Relaxed point defects in RuGa3 (P42/mnm)

Each is one defect in a periodic cell, named by the atoms that it adds and removes. Nearby atoms may have rearranged, and its site needn't be the most stable one. Unless it was free, the lattice is the bulk crystal's, which may come from another functional.

One Ru vacancy (Ga48Ru15, charge -2), relaxed in r2SCAN+rVV10:
63
Lattice="6.4443 6.4443 -6.6944 6.4443 -6.4443 -6.6944 -6.4443 6.4443 -6.6944" pbc="T T T"
Ru 4.253 8.626 -16.774
Ga 6.427 3.257 -16.693
Ga 3.246 6.427 -16.704
Ga 8.675 2.232 -15.182
Ga 2.221 8.7 -15.178
Ga 4.169 4.168 -15.08
Ga 2.213 2.23 -14.834
Ga 9.674 0.014 -13.395
Ru 7.472 1.044 -13.395
Ga 6.469 3.239 -13.396
Ru 5.443 5.431 -13.392
Ga 3.242 6.483 -13.394
Ru 1.033 7.499 -13.395
Ga 0.05 9.698 -13.397
Ga 2.212 2.23 -11.95
Ga 1.017 -0.816 -11.893
Ga -0.892 1.011 -11.912
Ga 5.4 0.976 -11.866
Ga 0.996 5.425 -11.868
Ga 7.447 -0.993 -11.792
Ga -1.007 7.441 -11.792
Ga 4.17 4.168 -11.707
Ga 8.676 2.23 -11.609
Ga 2.219 8.702 -11.611
Ga 3.124 0.058 -10.166
Ga 0.059 3.108 -10.18
Ru 2.197 -2.169 -10.073
Ru 4.235 2.193 -10.086
Ga 6.429 3.251 -10.098
Ru 2.201 4.249 -10.082
Ga 3.246 6.429 -10.084
Ru 8.645 -2.196 -10.012
Ru -2.209 8.638 -10.009
Ru 4.252 8.627 -10.015
Ga 6.503 -3.337 -9.912
Ga -3.319 6.502 -9.929
Ga 4.196 -2.164 -8.513
Ga 2.203 2.224 -8.523
Ga -2.155 4.178 -8.506
Ga 4.219 4.194 -8.487
Ga 1.008 -0.975 -8.285
Ga -0.989 0.992 -8.293
Ga 5.438 0.997 -8.303
Ga 1.003 5.45 -8.3
Ga 7.44 -1.02 -8.227
Ga -1.042 7.418 -8.231
Ga 6.216 -3.339 -6.703
Ru 5.395 -1.005 -6.7
Ga 3.223 0.038 -6.701
Ru 1.034 1.05 -6.699
Ga 0.037 3.225 -6.7
Ru -0.996 5.385 -6.699
Ru 5.392 5.379 -6.702
Ga -3.333 6.236 -6.698
Ga 1.009 -0.974 -5.113
Ga -0.989 0.994 -5.105
Ga 4.195 -2.167 -4.89
Ga 2.202 2.223 -4.875
Ga -2.155 4.175 -4.894
Ga 4.217 4.192 -4.918
Ru 2.197 -2.169 -3.326
Ga 1.013 -0.819 -1.512
Ga -0.896 1.016 -1.481

One Ru vacancy (Ga48Ru15, charge +1, atomic moments summing to 0.6 μB), relaxed in r2SCAN+rVV10:
63
Lattice="6.4443 6.4443 -6.6944 6.4443 -6.4443 -6.6944 -6.4443 6.4443 -6.6944" pbc="T T T"
Ga 5.461 7.417 -18.518
Ru 4.247 8.62 -16.757
Ga 6.434 3.23 -16.685
Ga 3.2 6.437 -16.694
Ga 8.668 2.237 -15.17
Ga 2.211 8.691 -15.175
Ga 2.138 2.138 -15.123
Ga 4.182 4.189 -15.117
Ga 5.45 7.432 -14.975
Ga 3.159 0.092 -13.391
Ru 7.473 1.043 -13.395
Ga 0.157 3.161 -13.39
Ga 6.452 3.232 -13.394
Ru 5.425 5.419 -13.393
Ga 3.229 6.467 -13.395
Ru 1.02 7.499 -13.395
Ga 0.025 9.691 -13.401
Ga 1.032 -0.915 -11.86
Ga 7.434 -0.993 -11.807
Ga 5.435 0.983 -11.831
Ga 0.995 5.473 -11.821
Ga -1.008 7.435 -11.81
Ga 5.447 7.434 -11.814
Ga 2.142 2.143 -11.666
Ga 4.182 4.189 -11.669
Ga 8.669 2.235 -11.621
Ga 2.208 8.693 -11.615
Ru 2.189 -2.171 -10.063
Ga 3.199 0.015 -10.054
Ru 4.233 2.197 -10.062
Ga 0.012 3.182 -10.073
Ga 6.437 3.226 -10.103
Ru 2.196 4.242 -10.064
Ga 3.197 6.44 -10.098
Ru 8.641 -2.203 -10.03
Ru -2.212 8.641 -10.031
Ru 4.246 8.622 -10.03
Ga 4.227 -2.232 -8.468
Ga 2.206 2.231 -8.485
Ga -2.211 4.214 -8.472
Ga 4.23 4.222 -8.487
Ga 0.992 -0.978 -8.283
Ga 7.44 -0.972 -8.274
Ga 5.437 0.987 -8.286
Ga 0.989 5.45 -8.285
Ga -1.01 7.426 -8.264
Ga 5.47 7.418 -8.277
Ru 5.428 -1.047 -6.7
Ga 3.229 -0.004 -6.698
Ru 1.031 1.042 -6.699
Ga -0.005 3.228 -6.698
Ru -1.022 5.415 -6.699
Ru 5.463 5.465 -6.703
Ga 3.215 6.439 -6.703
Ga 0.991 -0.976 -5.113
Ga 4.227 -2.235 -4.933
Ga 2.205 2.229 -4.912
Ga -2.214 4.213 -4.929
Ga 4.231 4.219 -4.916
Ru 2.192 -2.174 -3.337
Ga 3.203 0.013 -3.347
Ga 0.011 3.186 -3.325
Ga 1.04 -0.908 -1.54

One Ru vacancy (Ga48Ru15, charge -1, atomic moments summing to 0.7 μB), relaxed in r2SCAN+rVV10:
63
Lattice="6.4443 6.4443 -6.6944 6.4443 -6.4443 -6.6944 -6.4443 6.4443 -6.6944" pbc="T T T"
Ru 4.246 8.618 -16.769
Ga 6.423 3.255 -16.696
Ga 3.224 6.424 -16.712
Ga 8.663 2.232 -15.179
Ga 2.214 8.692 -15.18
Ga 4.174 4.178 -15.09
Ga 2.212 2.224 -14.881
Ga 9.668 0.015 -13.395
Ru 7.47 1.043 -13.394
Ga 6.455 3.235 -13.393
Ru 5.44 5.432 -13.392
Ga 3.241 6.478 -13.394
Ru 1.03 7.496 -13.395
Ga 0.049 9.697 -13.397
Ga 1.028 -0.849 -11.887
Ga -0.92 0.99 -11.873
Ga 2.215 2.224 -11.908
Ga 0.998 5.444 -11.851
Ga 7.439 -0.997 -11.795
Ga 5.418 0.979 -11.848
Ga -1.006 7.438 -11.793
Ga 4.175 4.179 -11.696
Ga 8.664 2.231 -11.611
Ga 2.21 8.695 -11.61
Ga 3.132 0.053 -10.154
Ga 0.051 3.108 -10.175
Ru 2.192 -2.171 -10.068
Ru 4.234 2.196 -10.077
Ga 6.426 3.251 -10.094
Ru 2.195 4.241 -10.077
Ga 3.221 6.427 -10.08
Ru 8.64 -2.204 -10.017
Ru -2.211 8.64 -10.017
Ru 4.245 8.619 -10.019
Ga 6.494 -3.334 -9.92
Ga -3.31 6.496 -9.941
Ga 4.197 -2.181 -8.495
Ga 2.199 2.222 -8.517
Ga -2.166 4.185 -8.499
Ga 4.213 4.198 -8.479
Ga 1.002 -0.978 -8.284
Ga -0.991 0.992 -8.29
Ga 5.44 0.992 -8.301
Ga 0.995 5.446 -8.297
Ga 7.444 -1.003 -8.242
Ga -1.026 7.422 -8.246
Ga 6.379 -3.313 -6.7
Ru 5.406 -1.018 -6.7
Ga 3.23 0.035 -6.701
Ru 1.034 1.047 -6.7
Ga 0.028 3.229 -6.7
Ru -1.007 5.395 -6.698
Ru 5.412 5.405 -6.702
Ga -3.311 6.361 -6.699
Ga 1.004 -0.976 -5.114
Ga -0.991 0.995 -5.109
Ga 4.197 -2.184 -4.907
Ga 2.198 2.22 -4.881
Ga -2.17 4.183 -4.902
Ga 4.21 4.194 -4.927
Ru 2.194 -2.173 -3.332
Ga 1.029 -0.852 -1.515
Ga -0.921 0.993 -1.525

One Ga vacancy (Ga47Ru16, charge +1), relaxed in r2SCAN+rVV10:
63
Lattice="6.4443 6.4443 -6.6944 6.4443 -6.4443 -6.6944 -6.4443 6.4443 -6.6944" pbc="T T T"
Ru 4.239 8.632 -16.75
Ga 8.638 2.228 -15.187
Ga 4.246 4.214 -15.189
Ga 2.208 8.666 -15.164
Ga 2.237 2.251 -15.142
Ga 7.419 5.437 -14.99
Ga 9.665 0.012 -13.394
Ga 3.253 0.081 -13.39
Ru 7.476 1.028 -13.394
Ru 1.064 1.064 -13.394
Ga 6.442 3.221 -13.393
Ru 5.406 5.414 -13.394
Ga 3.216 6.429 -13.395
Ru 1.019 7.445 -13.394
Ga 0.992 -0.962 -11.816
Ga 7.428 -1.006 -11.812
Ga -0.955 0.974 -11.779
Ga 5.465 1.005 -11.797
Ga 7.419 5.438 -11.798
Ga 0.944 5.469 -11.777
Ga -1 7.407 -11.819
Ga 2.236 2.249 -11.643
Ga 8.637 2.228 -11.599
Ga 4.245 4.215 -11.6
Ga 2.206 8.665 -11.623
Ga -0.003 3.221 -10.157
Ru 2.197 -2.191 -10.069
Ru 2.199 4.255 -10.056
Ru -2.203 8.632 -10.069
Ga -0.003 9.664 -10.055
Ru 8.643 -2.189 -10.038
Ga 3.22 -0.001 -10.045
Ga 9.664 -0.001 -10.046
Ru 4.242 2.189 -10.024
Ga 6.441 3.223 -10.037
Ga 3.219 6.444 -10.047
Ru 4.239 8.632 -10.038
Ga 6.441 -3.223 -9.937
Ga 2.206 2.225 -8.481
Ga -2.21 4.218 -8.483
Ga 4.233 4.223 -8.471
Ga 4.202 -2.253 -8.447
Ga 7.39 -0.975 -8.317
Ga -0.99 1.003 -8.283
Ga 5.446 0.962 -8.276
Ga 0.984 5.439 -8.283
Ga -0.982 7.448 -8.295
Ru 5.374 -1.065 -6.699
Ga 3.184 -0.083 -6.7
Ru 1.026 1.023 -6.699
Ga -0.003 3.221 -6.7
Ga 6.443 3.222 -6.698
Ru -1.033 5.419 -6.7
Ru 5.419 5.442 -6.698
Ga -0.991 1.005 -5.118
Ga 4.201 -2.251 -4.948
Ga 2.204 2.223 -4.916
Ga -2.212 4.217 -4.919
Ga 4.229 4.219 -4.931
Ru 2.197 -2.19 -3.33
Ga 3.219 -0.001 -3.35
Ga 0.992 -0.965 -1.581
Ga -0.95 0.974 -1.623

One interstitial Ru atom (Ga48Ru17, charge +4), relaxed in r2SCAN+rVV10:
65
Lattice="6.4443 6.4443 -6.6944 6.4443 -6.4443 -6.6944 -6.4443 6.4443 -6.6944" pbc="T T T"
Ga 7.339 5.344 -18.494
Ga 5.423 7.415 -18.515
Ga 6.423 3.275 -16.727
Ga 3.204 6.448 -16.691
Ru 4.24 8.624 -16.747
Ga 2.185 2.295 -15.182
Ga 8.641 2.265 -15.158
Ga 4.21 4.214 -15.138
Ga 2.203 8.68 -15.144
Ga 5.429 7.442 -14.951
Ga 7.384 5.469 -14.941
Ru 1.152 0.998 -13.352
Ru 7.443 1.036 -13.398
Ga 0.043 3.201 -13.391
Ga 6.464 3.258 -13.399
Ru 5.408 5.419 -13.363
Ga 3.211 6.446 -13.38
Ru 1.014 7.481 -13.365
Ga 7.433 -0.958 -11.817
Ru 3.184 0.069 -11.845
Ga 5.501 1.117 -11.847
Ga 0.997 5.469 -11.776
Ga 7.396 5.46 -11.783
Ga -0.977 7.435 -11.787
Ga 5.419 7.435 -11.782
Ga 8.669 2.232 -11.62
Ga 2.159 2.374 -11.603
Ga 4.224 4.233 -11.583
Ga 2.22 8.67 -11.593
Ga 6.44 3.16 -10.063
Ru 8.625 -2.175 -10.045
Ru 2.188 -2.136 -10.03
Ru 4.219 2.133 -10.033
Ga -0.007 3.227 -10.035
Ru 2.201 4.26 -10.005
Ga 3.215 6.453 -10.014
Ru -2.207 8.643 -10.038
Ru 4.228 8.645 -10.01
Ga 3.231 -0.014 -9.376
Ga -2.173 4.095 -8.47
Ga 4.219 4.186 -8.451
Ga 4.263 -2.334 -8.382
Ga 2.164 2.32 -8.39
Ga 7.245 5.351 -8.356
Ga 7.438 -0.991 -8.256
Ga -0.89 7.514 -8.333
Ga 5.482 1.008 -8.234
Ga 0.949 5.433 -8.238
Ga -3.256 6.352 -7.702
Ru 5.432 -1.055 -6.667
Ru 0.991 1.06 -6.667
Ga -0.056 3.242 -6.655
Ga 6.402 3.202 -6.655
Ru -1.138 5.426 -6.685
Ru 5.417 5.433 -6.699
Ga 3.206 6.457 -6.744
Ga 3.211 0.001 -6.59
Ga 4.242 -2.27 -4.918
Ga 2.184 2.279 -4.924
Ga -2.21 4.164 -4.904
Ga 4.195 4.228 -4.921
Ga 3.214 0.01 -3.68
Ga -0.013 3.23 -3.355
Ru 2.186 -2.18 -3.323
Ga -0.971 1.03 -1.545

One interstitial Ru atom (Ga48Ru17, charge -4), loosely relaxed in r2SCAN+rVV10:
65
Lattice="6.4443 6.4443 -6.6944 6.4443 -6.4443 -6.6944 -6.4443 6.4443 -6.6944" pbc="T T T"
Ga 7.36 5.438 -18.338
Ru 8.579 4.038 -16.621
Ga 2.194 8.708 -15.285
Ga 8.5 2.03 -15.219
Ga 2.223 2.268 -15.2
Ga 4.189 4.264 -15.239
Ga 5.447 7.434 -15.055
Ru 5.398 5.435 -13.479
Ru 7.323 0.957 -13.378
Ru 1.023 1.109 -13.445
Ga 6.351 3.193 -13.393
Ga 0.09 3.32 -13.445
Ga 3.243 6.519 -13.408
Ru 1.054 7.559 -13.445
Ga 0.098 9.771 -13.371
Ga 8.804 2.424 -11.972
Ga 7.355 -1.015 -11.851
Ga -1.003 1.084 -11.892
Ga 0.977 5.548 -11.856
Ga -0.994 7.501 -11.895
Ga 5.319 0.963 -11.749
Ga 4.194 4.296 -11.672
Ga 2.23 2.349 -11.64
Ga 2.255 8.692 -11.642
Ru 2.996 0.108 -10.975
Ga 9.598 0.074 -10.194
Ga 6.496 3.332 -10.184
Ru 8.616 -2.151 -10.085
Ru -2.209 2.222 -10.096
Ru 4.344 2.449 -10.057
Ga -0.011 3.237 -10.051
Ru 2.132 4.331 -10.089
Ru -2.237 8.631 -10.095
Ga 6.356 -3.104 -10.004
Ga 3.233 6.445 -10.026
Ru 4.261 8.591 -10.026
Ga -0.046 9.615 -10.009
Ga 4.159 -0.903 -9.124
Ga 2.232 1.808 -8.873
Ga -2.271 4.197 -8.499
Ga 4.148 4.234 -8.407
Ga 1.06 -0.982 -8.293
Ga 7.456 -0.893 -8.332
Ga 5.512 1.264 -8.301
Ga 0.949 5.42 -8.269
Ga -1.11 7.398 -8.26
Ga 3.822 -2.882 -7.623
Ru 5.429 -0.93 -6.82
Ga -0.021 3.201 -6.757
Ru 1.004 1.046 -6.746
Ru -1.093 5.333 -6.734
Ru 5.416 5.451 -6.656
Ga -3.291 6.373 -6.73
Ga 3.16 6.443 -6.714
Ga 3.247 0.197 -6.636
Ga 1.016 -0.986 -5.243
Ga -0.991 0.998 -5.129
Ga 4.253 -2.206 -5.013
Ga 2.144 2.311 -4.979
Ga 4.21 4.217 -4.939
Ga -2.308 4.258 -4.856
Ru 2.208 -2.13 -3.424
Ga 3.218 0.015 -3.42
Ga 1 -0.934 -1.604
Ga -1.01 1.029 -1.533

One interstitial Ru atom (Ga48Ru17, charge +5, atomic moments summing to 1 μB), loosely relaxed in r2SCAN+rVV10:
65
Lattice="6.4443 6.4443 -6.6944 6.4443 -6.4443 -6.6944 -6.4443 6.4443 -6.6944" pbc="T T T"
Ga 7.332 5.317 -18.519
Ga 5.433 7.414 -18.5
Ga 6.426 3.289 -16.738
Ga 3.207 6.449 -16.674
Ru 4.24 8.63 -16.74
Ga 2.187 2.297 -15.172
Ga 8.634 2.265 -15.156
Ga 4.214 4.22 -15.139
Ga 2.203 8.682 -15.142
Ga 7.393 5.466 -14.938
Ga 5.432 7.446 -14.949
Ru 7.441 1.025 -13.392
Ga 0.052 3.198 -13.378
Ga 6.467 3.261 -13.393
Ru 5.412 5.424 -13.367
Ga 3.211 6.447 -13.384
Ru 1.012 7.478 -13.369
Ru 1.164 0.983 -13.336
Ru 3.206 0.016 -11.89
Ga 7.43 -0.954 -11.798
Ga 5.525 1.135 -11.827
Ga 0.997 5.47 -11.776
Ga 7.399 5.46 -11.787
Ga -0.973 7.442 -11.789
Ga 5.421 7.431 -11.777
Ga 8.671 2.234 -11.613
Ga 2.171 2.36 -11.593
Ga 4.22 4.234 -11.595
Ga 2.212 8.669 -11.603
Ga 6.441 3.161 -10.055
Ga 6.436 -3.229 -10.031
Ru 8.624 -2.179 -10.039
Ru 2.206 -2.125 -10.046
Ru 4.212 2.136 -10.043
Ga -0.008 3.23 -10.037
Ru 2.201 4.257 -10.007
Ga 3.21 6.451 -10.023
Ru -2.203 8.643 -10.032
Ru 4.219 8.643 -10.005
Ga 3.222 -0.001 -9.39
Ga -2.167 4.107 -8.473
Ga 4.216 4.186 -8.451
Ga 4.262 -2.324 -8.379
Ga 2.161 2.324 -8.386
Ga 7.229 5.356 -8.364
Ga 7.436 -0.995 -8.252
Ga -0.879 7.528 -8.335
Ga 5.476 0.996 -8.24
Ga 0.949 5.43 -8.237
Ga -3.274 6.355 -7.765
Ru 5.433 -1.058 -6.664
Ru 0.989 1.067 -6.665
Ga 6.39 3.195 -6.677
Ga -0.058 3.257 -6.66
Ru 5.411 5.436 -6.698
Ru -1.181 5.462 -6.65
Ga 3.203 6.451 -6.723
Ga 3.212 0.005 -6.597
Ga 4.244 -2.271 -4.918
Ga 2.182 2.282 -4.922
Ga -2.192 4.114 -4.886
Ga 4.19 4.229 -4.916
Ga 3.219 0.012 -3.713
Ru 2.184 -2.172 -3.319
Ga -0.981 1.037 -1.531

One interstitial Ru atom (Ga48Ru17, charge +3, atomic moments summing to 2.9 μB), loosely relaxed in r2SCAN+rVV10:
65
Lattice="6.4443 6.4443 -6.6944 6.4443 -6.4443 -6.6944 -6.4443 6.4443 -6.6944" pbc="T T T"
Ga 7.36 5.324 -18.527
Ga 5.419 7.43 -18.524
Ga 6.42 3.274 -16.738
Ga 3.204 6.451 -16.691
Ru 4.245 8.627 -16.738
Ga 2.167 2.295 -15.173
Ga 8.636 2.262 -15.139
Ga 4.209 4.217 -15.135
Ga 2.212 8.691 -15.135
Ga 7.397 5.458 -14.937
Ga 5.438 7.44 -14.947
Ru 1.068 1.017 -13.393
Ru 7.448 1.038 -13.376
Ga 0.033 3.217 -13.367
Ga 6.456 3.249 -13.372
Ru 5.412 5.418 -13.364
Ga 3.213 6.447 -13.373
Ru 1.015 7.486 -13.366
Ru 3.16 0.01 -11.915
Ga 7.435 -0.961 -11.808
Ga 5.453 1.083 -11.832
Ga 0.997 5.471 -11.782
Ga 7.414 5.46 -11.789
Ga -0.98 7.441 -11.788
Ga 5.424 7.429 -11.782
Ga 8.669 2.237 -11.604
Ga 2.191 2.309 -11.592
Ga 4.227 4.227 -11.582
Ga 2.206 8.672 -11.59
Ga 0.007 3.214 -10.053
Ga 6.451 3.183 -10.06
Ga 6.425 -3.212 -10.043
Ru 2.19 -2.169 -10.005
Ru 8.622 -2.174 -10.033
Ru 4.241 2.195 -9.992
Ru 2.197 4.261 -10.021
Ga 3.208 6.453 -10.012
Ru -2.209 8.641 -10.029
Ru 4.223 8.646 -10.023
Ga 3.227 0.01 -9.464
Ga -2.138 4.101 -8.473
Ga 4.249 -2.299 -8.398
Ga 2.182 2.306 -8.402
Ga 4.216 4.199 -8.442
Ga 7.253 5.389 -8.342
Ga -0.906 7.512 -8.302
Ga 7.434 -0.985 -8.248
Ga 5.48 1.006 -8.239
Ga 0.961 5.429 -8.249
Ga -3.259 6.327 -7.692
Ru 5.43 -1.044 -6.663
Ru 0.998 1.051 -6.667
Ga -0.028 3.234 -6.656
Ga 6.389 3.205 -6.678
Ru -1.075 5.418 -6.696
Ru 5.398 5.43 -6.685
Ga 3.201 6.457 -6.731
Ga 3.215 0.004 -6.62
Ga 4.241 -2.265 -4.915
Ga 2.183 2.274 -4.915
Ga -2.209 4.165 -4.903
Ga 4.181 4.226 -4.916
Ga 3.222 0.011 -3.663
Ru 2.192 -2.171 -3.314
Ga -0.99 1.038 -1.555

One interstitial Ru atom (Ga48Ru17, charge -3, atomic moments summing to 0.9 μB), relaxed in r2SCAN+rVV10:
65
Lattice="6.4443 6.4443 -6.6944 6.4443 -6.4443 -6.6944 -6.4443 6.4443 -6.6944" pbc="T T T"
Ga 7.357 5.426 -18.388
Ru 8.566 4.078 -16.65
Ga 2.191 8.711 -15.28
Ga 8.492 2.067 -15.216
Ga 2.222 2.259 -15.194
Ga 4.188 4.264 -15.235
Ga 5.427 7.45 -15.036
Ru 5.403 5.44 -13.476
Ru 7.323 0.958 -13.38
Ru 1.019 1.095 -13.429
Ga 6.346 3.195 -13.395
Ga 0.108 3.318 -13.427
Ga 3.236 6.507 -13.417
Ru 1.048 7.554 -13.448
Ga 0.082 9.761 -13.388
Ga 8.807 2.414 -11.963
Ga 7.365 -1.012 -11.851
Ga -1.022 1.082 -11.899
Ga 0.978 5.546 -11.854
Ga -0.99 7.5 -11.89
Ga 5.332 0.965 -11.753
Ga 4.183 4.298 -11.68
Ga 2.235 2.327 -11.633
Ga 2.238 8.682 -11.641
Ru 3.016 0.065 -10.949
Ga 9.595 0.071 -10.186
Ga 6.492 3.343 -10.183
Ru 8.615 -2.154 -10.082
Ru -2.212 2.221 -10.094
Ru 4.34 2.437 -10.071
Ga -0.01 3.226 -10.054
Ru 2.131 4.327 -10.09
Ru -2.24 8.636 -10.099
Ga 6.362 -3.114 -9.988
Ga 3.221 6.455 -10.022
Ru 4.246 8.609 -10.035
Ga -0.051 9.617 -10.015
Ga 4.172 -0.949 -9.101
Ga 2.266 1.867 -8.821
Ga -2.272 4.202 -8.497
Ga 4.152 4.234 -8.425
Ga 1.041 -0.957 -8.314
Ga 7.457 -0.897 -8.328
Ga 5.506 1.246 -8.31
Ga 0.945 5.429 -8.282
Ga -1.113 7.409 -8.264
Ga 3.856 -2.912 -7.602
Ru 5.429 -0.937 -6.812
Ru 1.006 1.053 -6.758
Ga -0.028 3.21 -6.743
Ru -1.086 5.351 -6.737
Ru 5.41 5.45 -6.676
Ga -3.287 6.381 -6.73
Ga 3.156 6.443 -6.714
Ga 3.251 0.2 -6.628
Ga 1.023 -0.99 -5.252
Ga -0.994 0.993 -5.126
Ga 4.26 -2.2 -4.999
Ga 2.141 2.307 -4.975
Ga -2.272 4.248 -4.866
Ga 4.208 4.222 -4.945
Ru 2.21 -2.131 -3.427
Ga 3.22 0.017 -3.418
Ga 1 -0.937 -1.612
Ga -1.012 1.032 -1.543

One interstitial Ga atom (Ga49Ru16, charge -1), relaxed in r2SCAN+rVV10:
65
Lattice="6.4443 6.4443 -6.6944 6.4443 -6.4443 -6.6944 -6.4443 6.4443 -6.6944" pbc="T T T"
Ga 7.424 5.418 -18.506
Ga 5.454 7.424 -18.512
Ru 4.245 8.617 -16.756
Ru 8.638 4.245 -16.727
Ga 6.408 3.237 -16.642
Ga 2.01 2.206 -15.369
Ga 8.665 2.229 -15.151
Ga 2.194 8.678 -15.189
Ga 4.127 4.223 -15.11
Ru 1.036 1.031 -13.388
Ru 7.483 1.034 -13.391
Ga 3.568 2.274 -13.37
Ga 6.386 3.202 -13.39
Ru 5.455 5.464 -13.389
Ga 3.248 6.498 -13.393
Ru 1.025 7.486 -13.391
Ga 0.006 9.664 -13.39
Ga 5.403 0.955 -11.858
Ga 7.419 -0.96 -11.821
Ga 1.014 5.467 -11.812
Ga -1.008 7.434 -11.809
Ga 4.123 4.234 -11.665
Ga 8.663 2.227 -11.627
Ga 2.196 8.677 -11.592
Ga 1.991 2.207 -11.399
Ru 8.621 -2.16 -10.085
Ga 3.208 -0.002 -10.055
Ga 6.406 3.24 -10.14
Ru 8.639 4.245 -10.054
Ru -2.229 8.634 -10.054
Ga 9.668 -0.005 -10.045
Ru 4.212 2.191 -10.036
Ga -0.037 3.277 -9.985
Ru 2.173 4.288 -9.997
Ga 3.222 6.442 -10.037
Ru 4.246 8.617 -10.023
Ga 4.214 -2.239 -8.459
Ga -2.224 4.16 -8.473
Ga 4.231 4.203 -8.473
Ga 2.248 2.246 -8.438
Ga 7.458 -0.979 -8.275
Ga -0.972 0.984 -8.291
Ga 5.437 0.991 -8.281
Ga 7.425 5.42 -8.274
Ga 0.973 5.488 -8.263
Ga 5.456 7.421 -8.267
Ga 1.022 -1.003 -8.246
Ga -1.048 7.405 -8.218
Ga 6.436 -3.23 -6.697
Ru 5.437 -1.048 -6.696
Ga 3.238 -0.02 -6.697
Ru 1.056 1.033 -6.696
Ga 0.077 3.205 -6.693
Ru -1.016 5.31 -6.695
Ru 5.421 5.401 -6.695
Ga -3.288 6.147 -6.699
Ga 3.213 6.42 -6.693
Ga 1.022 -1.002 -5.145
Ga -0.973 0.984 -5.101
Ga 2.246 2.243 -4.951
Ga 4.213 -2.24 -4.934
Ga -2.221 4.16 -4.915
Ga 4.231 4.201 -4.918
Ga -0.031 3.269 -3.397
Ga 3.213 -0.003 -3.339

Ru in place of one Ga atom (Ga47Ru17, charge -1, atomic moments summing to 1.8 μB), relaxed in r2SCAN+rVV10:
64
Lattice="6.4443 6.4443 -6.6944 6.4443 -6.4443 -6.6944 -6.4443 6.4443 -6.6944" pbc="T T T"
Ga 6.45 3.224 -16.726
Ru 4.24 8.629 -16.727
Ga 2.224 2.23 -15.221
Ga 8.673 2.236 -15.168
Ga 4.211 4.2 -15.18
Ga 2.22 8.69 -15.167
Ga 7.432 5.437 -14.95
Ga 5.421 7.415 -14.955
Ru 1.012 1.021 -13.525
Ga 9.686 0.031 -13.403
Ru 7.472 1.04 -13.39
Ga 6.442 3.218 -13.376
Ru 5.389 5.381 -13.397
Ga 3.215 6.448 -13.368
Ru 1.032 7.493 -13.384
Ga 0.034 9.694 -13.367
Ga 3.27 0.134 -13.27
Ga 0.149 3.274 -13.296
Ga 7.453 -1.006 -11.847
Ga 0.997 -0.916 -11.766
Ga -0.922 0.996 -11.763
Ga 4.039 4.024 -11.776
Ga 7.418 5.45 -11.822
Ga 1.015 5.51 -11.751
Ga -1.009 7.442 -11.843
Ga 5.432 7.416 -11.829
Ga 5.496 1.01 -11.746
Ga 8.67 2.233 -11.615
Ga 2.227 8.688 -11.613
Ru 1.961 1.946 -11.448
Ga 0.066 3.102 -10.154
Ru 8.646 -2.181 -10.068
Ga 3.105 0.074 -10.14
Ru -2.19 8.631 -10.067
Ru 4.243 8.642 -10.062
Ru 2.197 -2.187 -10.03
Ga 9.663 0.005 -10.037
Ru 4.266 2.244 -9.99
Ga 6.441 3.277 -10.038
Ru 2.248 4.271 -10.007
Ga 3.281 6.436 -10.049
Ga 4.236 -2.209 -8.482
Ga 2.165 2.174 -8.547
Ga -2.199 4.218 -8.484
Ga 4.232 4.225 -8.423
Ga 7.455 -0.979 -8.277
Ga 5.44 0.994 -8.26
Ga 0.998 5.453 -8.279
Ga -1.007 7.44 -8.269
Ru 5.444 -1.039 -6.691
Ga 3.221 -0.014 -6.723
Ru 1.008 1.02 -6.702
Ga -0.013 3.218 -6.72
Ru -1.031 5.424 -6.693
Ru 5.437 5.432 -6.666
Ga 4.25 -2.243 -4.921
Ga 2.218 2.229 -4.943
Ga -2.225 4.239 -4.91
Ga 4.225 4.209 -4.936
Ru 2.208 -2.184 -3.372
Ga 3.227 0 -3.365
Ga 0.003 3.217 -3.344
Ga 1.024 -0.987 -1.606
Ga -0.997 1.011 -1.604

Ru in place of one Ga atom (Ga47Ru17, charge -3, atomic moments summing to 1.8 μB), loosely relaxed in r2SCAN+rVV10:
64
Lattice="6.4443 6.4443 -6.6944 6.4443 -6.4443 -6.6944 -6.4443 6.4443 -6.6944" pbc="T T T"
Ga 6.432 3.236 -16.725
Ga 3.233 6.432 -16.726
Ru 4.261 8.604 -16.725
Ga 2.2 2.214 -15.215
Ga 8.656 2.251 -15.156
Ga 2.231 8.665 -15.164
Ga 4.197 4.186 -15.147
Ga 7.433 5.439 -14.927
Ga 5.423 7.411 -14.937
Ru 0.959 0.968 -13.586
Ru 7.465 1.052 -13.369
Ru 5.39 5.381 -13.372
Ru 1.04 7.484 -13.369
Ga 0.013 9.67 -13.377
Ga 6.418 3.213 -13.338
Ga 3.211 6.423 -13.325
Ga 3.238 0.178 -13.177
Ga 0.197 3.245 -13.177
Ga 7.434 -1.003 -11.828
Ga 1.001 -0.928 -11.816
Ga -0.954 0.989 -11.827
Ga 7.435 5.445 -11.813
Ga -1.004 7.412 -11.814
Ga 5.429 7.423 -11.813
Ga 5.472 0.987 -11.723
Ga 4.011 4.016 -11.727
Ga 0.999 5.491 -11.721
Ga 8.676 2.221 -11.6
Ga 2.21 8.696 -11.596
Ru 2.032 2.019 -11.541
Ga 3.045 0.119 -10.188
Ga 0.127 3.034 -10.204
Ru 4.226 8.657 -10.058
Ga 6.428 -3.214 -10.003
Ru 2.172 -2.169 -10.026
Ru 8.635 -2.184 -10.048
Ga 6.446 3.278 -10.033
Ga -3.218 6.427 -10.013
Ga 3.277 6.446 -10.038
Ru -2.198 8.619 -10.046
Ru 4.304 2.226 -9.947
Ru 2.232 4.318 -9.945
Ga 4.214 -2.192 -8.475
Ga 2.176 2.196 -8.542
Ga -2.181 4.198 -8.481
Ga 4.225 4.215 -8.428
Ga 7.469 5.413 -8.287
Ga 0.969 5.47 -8.252
Ga 5.412 7.453 -8.294
Ga 7.451 -1.003 -8.238
Ga 5.46 0.968 -8.248
Ga -1.026 7.431 -8.237
Ru 5.437 -1.053 -6.676
Ga 3.227 0.002 -6.738
Ru 1.004 1.023 -6.677
Ga -0.006 3.224 -6.747
Ru -1.044 5.418 -6.675
Ru 5.4 5.391 -6.664
Ga 3.217 6.444 -6.711
Ga 4.26 -2.269 -4.915
Ga 2.203 2.221 -4.912
Ga -2.25 4.247 -4.904
Ga 4.205 4.185 -4.929
Ru 2.223 -2.206 -3.368
